Relaxed surfaces of CaMgSnS4 (Pmc21)

Miller indices refer to the conventional cell with roughly a = 3.8 Å, b = 13.8 Å, c = 11.6 Å. A slab's termination, or an adsorbate's site, needn't be the most stable one. Unless it was free, the lattice is the bulk crystal's, which may come from another functional.

A (010) slab (4 Ca, 4 Mg, 16 S and 4 Sn atoms), relaxed in r2SCAN+rVV10:
28
Lattice="3.7649 0 0 0 11.4334 0 0 0 27.6112" pbc="T T F"
S 0 0.15 7.479
S 1.882 8.27 7.939
Sn 1.882 10.576 8.806
Ca 0 2.641 9.06
Mg 0 7.541 9.257
S 1.882 4.631 9.371
S 1.882 1.135 10.333
S 0 9.722 10.713
S 0 6.653 11.531
Sn 1.882 4.86 11.824
Mg 0 0.534 11.933
S 0 3.14 12.511
Ca 1.882 8.604 12.695
S 1.882 11.409 13.435
S 1.882 5.693 14.176
Ca 1.882 2.888 14.916
S 0 8.857 15.1
Mg 0 6.25 15.679
Sn 1.882 10.576 15.787
S 0 0.937 16.081
S 0 4.006 16.899
S 1.882 6.852 17.278
S 1.882 10.347 18.241
Mg 0 1.824 18.354
Ca 0 8.358 18.552
Sn 1.882 4.859 18.806
S 1.882 2.554 19.672
S 0 5.867 20.132

A (001) slab (4 Ca, 4 Mg, 16 S and 4 Sn atoms), relaxed in r2SCAN+rVV10 with the first 11 atoms held:
28
Lattice="3.7649 0 0 0 13.3392 0 0 0 26.2317" pbc="T T F"
Mg 0 4.783 11.031
Mg 0 11.282 11.153
S 0 2.306 11.351
S 1.882 9.538 11.597
S 1.882 5.647 12.615
Ca 0 7.877 13.005
Ca 1.882 1.074 13.227
S 0 12.183 13.584
S 0 2.959 14.489
S 1.882 9.077 14.931
Sn 1.882 4.699 14.961
S 0 1.14 7.854
Ca 1.882 12.436 7.999
S 0 10.302 8.381
S 1.882 4.343 9.225
S 0 7.009 9.294
Sn 1.882 8.647 9.347
Sn 1.882 1.97 9.593
S 1.882 12.85 10.586
S 0 6.287 15.501
Sn 1.882 11.525 15.505
S 1.882 0.611 16.091
Mg 0 2.019 16.756
Mg 0 8.662 16.856
S 0 11.121 17.14
S 1.882 3.732 17.459
Ca 0 5.743 18.228
S 1.882 7.648 18.268

A (111) slab (12 Ca, 12 Mg, 48 S and 12 Sn atoms), relaxed in r2SCAN+rVV10 with the first 34 atoms held:
84
Lattice="12.0373 0 0 1.1775 13.8102 0 0 0 25.8623" pbc="T T F"
Sn 12.017 2.27 10.926
S 5.217 3.44 10.974
S 6.225 9.776 10.964
S 11.824 11.07 11.168
S 11.655 4.663 11.444
Mg 7.477 2.376 11.459
S 9.455 8.163 11.633
Sn 6.587 12.107 11.712
Ca 3.428 1.259 11.831
Ca 3.807 8.311 11.799
S 9.787 1.308 11.96
Mg 2.047 11.749 12.121
S 6.25 6.574 12.166
S 6.27 0.459 12.585
Sn 11.683 8.889 12.587
S 2.847 5.725 12.83
Ca 9.237 5.514 12.9
Ca 10.036 12.53 13.002
Mg 7.361 8.663 13.105
S 4.357 12.423 13.089
S 1.058 2.137 13.31
Sn 5.076 4.619 13.293
S 1.88 9.566 13.53
S 7.31 3.561 13.772
S 7.665 11.03 13.843
Mg 0.754 4.556 13.855
S 11.68 6.834 14.087
S 12.877 12.846 14.055
Sn 10.839 1.344 14.38
S 4.039 2.514 14.428
S 5.047 8.85 14.418
S 10.647 10.144 14.622
Mg 6.3 1.45 14.913
S 10.477 3.737 14.898
S 7.211 10.64 7.301
S 6.401 4.225 7.567
S 12.933 11.868 7.609
S 6.915 1.038 7.684
S 10.676 8.948 8.087
Mg 8.451 3.009 8.327
Sn 7.41 12.7 8.365
Ca 4.583 2.442 8.499
Ca 5.32 8.932 8.477
S 10.717 2.129 8.648
S 7.638 7.4 8.572
Mg 2.933 12.442 8.837
Sn 12.642 9.899 9.1
S 4.036 6.625 9.37
Ca 11.517 13.398 9.44
Ca 10.332 6.577 9.543
Mg 8.584 9.524 9.484
S 5.292 13.381 9.46
Sn 6.314 5.592 9.653
S 2.142 2.996 9.807
S 3.053 10.199 9.759
S 8.476 4.432 10.346
S 8.845 12.008 10.251
Mg 2.054 5.355 10.527
S 0.827 7.692 10.57
S 2.059 13.737 10.645
S 8.414 7.161 15.116
Ca 2.457 7.429 15.31
Ca 3.389 13.801 15.319
S 8.607 0.455 15.37
Sn 5.35 11.086 15.587
S 5.016 5.866 15.689
Mg 12.857 10.801 15.721
Sn 10.711 7.658 16.178
Mg 6.431 7.969 16.187
S 6.211 13.361 16.172
Ca 8.654 11.709 16.417
Sn 4.005 3.811 16.529
Ca 8.115 4.388 16.474
S 1.741 4.698 16.521
S 3.15 11.4 16.588
S 12.129 1.289 16.709
S 12.668 8.699 17.122
Mg 11.425 3.719 17.229
S 6.72 9.993 17.369
S 5.885 2.769 17.495
Sn 9.951 0.494 17.569
S 10.232 5.85 17.741
S 11.081 12.009 17.924
S 9.414 2.614 18.455

A (011) slab (8 Ca, 8 Mg, 32 S and 8 Sn atoms), relaxed in r2SCAN+rVV10 with the first 29 atoms held:
56
Lattice="3.7649 0 0 0 17.5686 0 0 0 32.2873" pbc="T T F"
S 0 10.648 11.874
S 1.882 7.388 12.2
S 0 1.294 12.363
Ca 1.882 16.61 12.631
Mg 0 12.882 13.094
Sn 1.882 9.635 13.365
Ca 0 5.948 13.948
S 1.882 3.771 13.96
S 0 15.149 14.354
S 1.882 11.847 14.566
Mg 0 2.158 14.757
S 0 8.824 14.872
S 1.882 0.55 15.278
Sn 1.882 15.771 16.096
S 1.882 6.291 16.191
Ca 0 11.503 16.716
S 0 3.056 17.19
Mg 0 7.869 17.231
S 1.882 13.667 17.398
S 0 16.543 17.747
S 1.882 9.556 17.871
Sn 1.882 4.683 18.072
Ca 1.882 1.13 18.37
S 0 6.196 19.086
Mg 0 14.453 19.116
S 0 11.976 19.699
S 1.882 3.515 20.266
Sn 1.882 10.362 20.27
S 0 0.521 20.555
S 1.882 16.725 7.437
S 0 13.461 8.303
Mg 0 0.449 8.543
Ca 0 4.47 8.53
S 1.882 6.437 8.714
S 1.882 2.296 9.068
Sn 1.882 15.075 9.226
Ca 1.882 11.833 9.579
S 0 9.785 9.97
Mg 0 7.113 10.327
S 0 16.408 10.434
S 0 4.619 11.215
S 1.882 13.711 11.538
Sn 1.882 2.945 11.623
S 1.882 14.855 20.747
S 0 8.771 20.987
Ca 1.882 6.365 21.311
Mg 0 2.659 21.883
Sn 1.882 17.132 22.226
Ca 0 13.476 22.286
S 1.882 11.302 22.75
S 0 5.075 22.997
S 1.882 1.784 23.288
Mg 0 9.502 23.348
S 0 16.027 23.53
S 1.882 8.034 23.965
Sn 1.882 5.626 24.753

A (101) slab (12 Ca, 12 Mg, 48 S and 12 Sn atoms), relaxed in r2SCAN+rVV10 with the first 36 atoms held:
84
Lattice="12.0373 0 0 0 13.3392 0 0 0 26.6312" pbc="T T F"
Sn 3.899 4.699 11.234
S 3.87 9.077 11.224
Sn 4.232 11.522 11.343
S 10.503 7.044 11.426
S 5.092 0.497 11.627
Mg 11.613 4.783 11.792
Mg 11.73 11.282 11.83
S 11.918 2.306 11.892
S 6.133 3.801 11.969
S 7.1 7.692 12.288
Ca 1.452 7.877 12.41
Ca 7.681 12.265 12.479
S 2.002 12.183 12.591
S 2.862 2.959 12.874
S 9.3 4.262 13.012
Sn 9.328 8.64 13.022
Sn 9.662 1.817 13.131
S 3.895 6.296 13.214
S 10.522 12.842 13.415
Mg 5.122 2.057 13.618
Mg 5.006 8.556 13.58
S 5.31 11.034 13.68
S 11.562 9.538 13.757
S 0.492 5.647 14.076
Ca 6.881 5.462 14.198
Ca 1.073 1.074 14.267
S 7.432 1.156 14.379
S 8.291 10.38 14.662
Sn 2.721 4.699 14.81
S 2.692 9.077 14.8
Sn 3.054 11.522 14.919
S 9.325 7.044 15.002
S 3.915 0.497 15.203
Mg 10.436 4.783 15.368
Mg 10.552 11.282 15.406
S 10.74 2.306 15.468
S 10.676 10.43 7.534
Mg 0.706 11.375 8.621
S 11.273 0.14 8.684
S 8.298 7.744 8.681
Ca 8.827 12.022 8.887
Ca 2.905 7.57 9.181
S 2.922 12.192 9.188
S 3.904 3.074 9.29
S 10.311 4.313 9.284
Sn 10.324 8.817 9.392
S 5.261 6.327 9.566
Sn 10.518 2.07 9.824
S 0.687 9.33 10.029
Mg 6.297 8.581 10.138
S 6.424 11.061 10.084
Mg 5.955 2.17 10.19
Ca 8.053 5.622 10.545
Ca 2.51 1.142 10.615
S 8.352 1.121 10.551
S 1.653 5.676 10.562
S 9.555 10.511 11.065
S 4.943 3.827 15.558
S 5.953 7.81 16.064
S 0.833 12.133 16.12
Ca 6.578 12.511 16.124
Ca 0.238 8.043 16.203
S 1.757 2.836 16.525
S 8.096 4.265 16.509
S 2.834 6.385 16.761
Sn 8.33 8.305 16.858
Mg 3.744 8.764 17.015
Sn 8.423 1.846 17.147
S 9.265 12.842 17.148
S 4.321 11.142 17.237
Mg 4.088 2.11 17.299
S 10.259 9.592 17.464
Ca 5.682 5.435 17.752
Ca 11.591 0.91 17.86
S 11.593 5.747 17.852
S 6.241 1.214 18.048
Sn 1.724 4.688 18.121
Sn 2.075 11.493 18.263
S 1.74 9.163 18.512
Mg 9.372 4.905 18.553
S 7.911 6.881 18.836
S 9.774 2.578 19.097
S 3.613 3.903 19.321
S 1.806 0.139 19.405

A (110) slab (12 Ca, 12 Mg, 48 S and 12 Sn atoms), relaxed in r2SCAN+rVV10 with the first 28 atoms held:
84
Lattice="11.4334 0 0 0 13.8603 0 0 0 25.3346" pbc="T T F"
S 8.094 7.914 11.133
S 9.064 1.112 11.17
Mg 6.632 1.98 11.414
Sn 10.441 8.827 11.391
S 1.114 2.219 11.482
S 4.694 9.247 11.51
S 1.36 9.691 11.635
S 4.252 2.848 11.659
Mg 0.794 4.603 12.155
Sn 5.075 11.6 12.174
Ca 8.485 5.256 12.339
Ca 8.706 12.315 12.375
S 0.265 12.871 12.532
S 5.341 6.059 12.566
S 11.057 6.779 12.769
S 5.981 13.827 12.802
Ca 2.99 0.523 12.959
Ca 2.768 7.581 12.995
Sn 10.792 1.238 13.161
Mg 6.51 8.234 13.18
S 7.076 3.147 13.7
S 9.969 9.99 13.675
S 10.411 3.591 13.825
Sn 4.724 4.011 13.944
S 6.83 10.619 13.853
Mg 0.916 10.858 13.92
S 2.378 4.924 14.201
S 3.347 11.725 14.165
S 8.268 9.079 7.326
S 8.635 1.891 7.619
S 0.819 3.335 7.667
S 1.166 10.581 7.742
S 4.961 0.608 7.773
S 4.657 10.225 7.755
Sn 10.448 9.655 8.011
Mg 6.386 2.69 8.137
S 4.249 3.846 8.069
S 0.188 0.064 8.688
Sn 4.858 12.335 8.724
Ca 8.288 6.468 8.792
S 5.478 7.077 8.767
Ca 8.95 13.357 8.807
Mg 0.78 5.303 8.97
Ca 2.657 1.761 9.072
Sn 10.579 2.327 9.147
S 11.046 7.562 9.109
Ca 2.866 8.706 9.331
Mg 6.425 9.265 9.45
S 7.1 4.104 10.067
Sn 4.782 5.087 10.13
S 9.942 10.992 10.086
S 6.835 11.759 10.094
Mg 0.845 11.931 10.134
S 10.272 4.561 10.259
S 2.449 6.039 10.564
S 3.255 12.722 10.564
S 8.971 0.116 14.77
S 8.166 6.798 14.77
S 4.555 8.277 15.076
Mg 6.562 0.907 15.2
S 1.119 1.079 15.241
S 4.225 1.846 15.249
Sn 10.499 7.75 15.205
S 1.383 8.734 15.267
Mg 0.708 3.573 15.885
Ca 8.583 4.131 16.003
S 5.33 5.276 16.225
Sn 4.862 10.511 16.188
Ca 8.374 11.077 16.263
Mg 6.497 7.535 16.364
Ca 2.571 6.369 16.543
Ca 3.233 13.341 16.528
Sn 10.575 0.503 16.61
S 11.195 5.76 16.567
S 5.905 12.774 16.647
Mg 0.669 10.148 17.197
Sn 4.732 3.183 17.323
S 9.966 8.992 17.265
S 6.883 2.256 17.593
S 10.374 2.613 17.579
S 10.677 12.23 17.562
S 6.536 9.503 17.667
S 2.918 10.946 17.715
S 2.551 3.758 18.009
